Relaxed surfaces of RbPb2BrI4 (I4/mcm)

Miller indices refer to the conventional cell with roughly a = 8.7 Å, c = 15.4 Å. A slab's termination, or an adsorbate's site, needn't be the most stable one. Unless it was free, the lattice is the bulk crystal's, which may come from another functional.

A (105) slab (16 Br, 64 I, 32 Pb and 16 Rb atoms), relaxed in r2SCAN+rVV10 with the first 46 atoms held:
128
Lattice="17.4974 0 0 -4.3743 23.1806 0 0 0 27.7447" pbc="T T F"
I 7.395 6.104 11.997
I 16.143 6.104 11.997
Pb 2.964 22.928 11.956
Pb 11.712 22.928 11.956
I 1.354 15.482 12.297
I 10.103 15.482 12.297
Br 0 21.597 12.423
Br 8.749 21.597 12.423
I 3.02 4.532 12.549
I 11.769 4.532 12.549
I 5.728 13.91 12.849
I 14.477 13.91 12.849
Pb -2.964 20.266 12.891
Pb 5.785 20.266 12.891
Rb 4.374 7.943 13.148
Rb 13.123 7.943 13.148
I 5.728 1.977 13.446
I 14.477 1.977 13.446
Pb 1.411 18.801 13.405
Pb 10.159 18.801 13.405
I 3.02 11.355 13.746
I 11.769 11.355 13.746
Br 4.374 17.47 13.872
Br 13.123 17.47 13.872
I 1.354 0.404 13.998
I 10.103 0.404 13.998
I -1.354 9.782 14.298
I 7.395 9.782 14.298
Pb -1.411 16.139 14.34
Pb 7.338 16.139 14.34
Rb 0 3.816 14.597
Rb 8.749 3.816 14.597
Pb 2.964 14.673 14.854
Pb 11.712 14.673 14.854
I 3.02 21.03 14.895
I 11.769 21.03 14.895
I 1.354 7.227 15.196
I 10.103 7.227 15.196
Br 0 13.342 15.321
Br 8.749 13.342 15.321
I -1.354 19.458 15.447
I 7.395 19.458 15.447
I 5.728 5.655 15.748
I 14.477 5.655 15.748
Pb 5.785 12.012 15.789
Pb 14.534 12.012 15.789
Br 8.688 10.04 7.595
I 7.583 4.911 7.811
I 16.273 4.64 7.865
I 7.167 16.41 7.948
I 11.834 2.993 8.481
I 3.062 3.079 8.464
Pb 11.462 9.939 8.652
Pb 3.461 9.91 8.757
Rb 8.508 19.867 8.782
I -1.254 14.694 8.963
I 2.834 12.754 9.111
Rb -0.055 20.426 9.066
I 14.62 0.483 9.338
I 5.813 0.544 9.367
Br 13.085 6.575 9.371
Br 4.463 6.704 9.449
Pb 15.701 7.633 9.395
Pb 7.405 7.921 9.366
I 11.341 12.751 9.466
Rb 7.84 13.279 9.551
I 5.747 22.125 9.928
I -3.037 22.221 9.936
Pb 1.35 5.027 10.014
Pb 10.118 4.964 10.044
Pb 14.492 3.651 10.224
Pb 5.757 4.015 10.166
Rb 13.229 15.971 10.167
Rb 4.337 16.148 10.188
I 14.36 10.169 10.412
I 1.345 8.862 10.631
I 5.786 10.287 10.669
I 2.97 19.512 10.784
I 11.699 19.513 10.751
Br 8.746 2.595 10.986
I 10.062 8.723 11.027
Br 0.034 2.621 11.052
Rb -0.132 12.276 11.331
I -1.414 18.051 11.394
Pb 11.788 1.029 11.523
Pb 3.056 1.154 11.471
I 7.343 18.002 11.529
Pb 10.084 10.73 16.222
I 10.155 16.937 16.216
Pb 1.319 10.605 16.274
I 1.414 16.888 16.351
Rb 0.132 22.663 16.414
I 11.81 3.036 16.718
Br 4.34 9.138 16.692
Br 13.125 9.164 16.759
I 5.799 15.427 16.994
I 14.527 15.427 16.961
I 16.086 1.472 17.076
I 3.029 2.897 17.114
I 7.512 1.59 17.332
Pb 7.38 8.108 17.52
Pb -1.383 7.744 17.579
Rb 13.161 18.792 17.556
Rb 4.268 18.968 17.577
Pb 3.024 6.732 17.731
Pb 11.754 6.795 17.701
I 3.037 12.719 17.809
I 11.75 12.814 17.817
Rb 9.657 21.66 18.194
Pb 6.171 4.126 18.35
Br -0.089 5.055 18.296
I 6.156 22.189 18.279
Pb 14.466 3.838 18.379
Br 8.787 5.184 18.374
I -1.439 11.215 18.378
I 7.252 11.276 18.407
I -2.834 22.186 18.633
Rb 0.055 14.514 18.678
I 1.254 20.246 18.781
Pb 0.913 1.849 18.987
Rb 8.99 15.073 18.963
Pb 10.41 1.82 19.093
I 1.312 8.68 19.28
I 10.038 8.766 19.264
I 10.33 18.53 19.796
I 14.289 6.848 19.934
I 5.599 7.119 19.88
Br 13.184 1.719 20.15

A (001) slab (6 Br, 24 I, 12 Pb and 6 Rb atoms), relaxed in r2SCAN+rVV10 with the first 18 atoms held:
48
Lattice="8.7487 0 0 0 8.7487 0 0 0 38.9374" pbc="T T F"
Rb 0 0 15.629
Rb 4.374 4.374 15.629
I 5.728 1.354 17.324
I 1.354 3.02 17.324
I 7.395 5.728 17.324
I 3.02 7.395 17.324
Br 0 0 19.469
Pb 2.964 1.411 19.469
Pb 7.338 2.964 19.469
Br 4.374 4.374 19.469
Pb 1.411 5.785 19.469
Pb 5.785 7.338 19.469
I 5.728 1.354 21.613
I 1.354 3.02 21.613
I 7.395 5.728 21.613
I 3.02 7.395 21.613
Rb 0 0 23.308
Rb 4.374 4.374 23.308
Rb 0 0 8.336
I 3.046 1.434 9.541
I 7.315 3.046 9.541
I 1.434 5.703 9.541
I 5.703 7.315 9.541
Br 0 0 11.728
Pb 5.775 1.453 11.714
Pb 1.453 2.974 11.714
Pb 7.296 5.775 11.714
Pb 2.974 7.296 11.714
Br 4.374 4.374 11.851
I 2.999 1.352 13.858
I 7.397 2.999 13.858
I 1.352 5.75 13.858
I 5.75 7.397 13.858
I 2.999 1.352 25.079
I 7.397 2.999 25.079
I 1.352 5.75 25.079
I 5.75 7.397 25.079
Br 4.374 4.374 27.087
Br 0 0 27.209
Pb 5.775 1.453 27.223
Pb 1.453 2.974 27.223
Pb 7.296 5.775 27.223
Pb 2.974 7.296 27.223
I 3.046 1.434 29.396
I 7.315 3.046 29.396
I 1.434 5.703 29.396
I 5.703 7.315 29.396
Rb 0 0 30.601
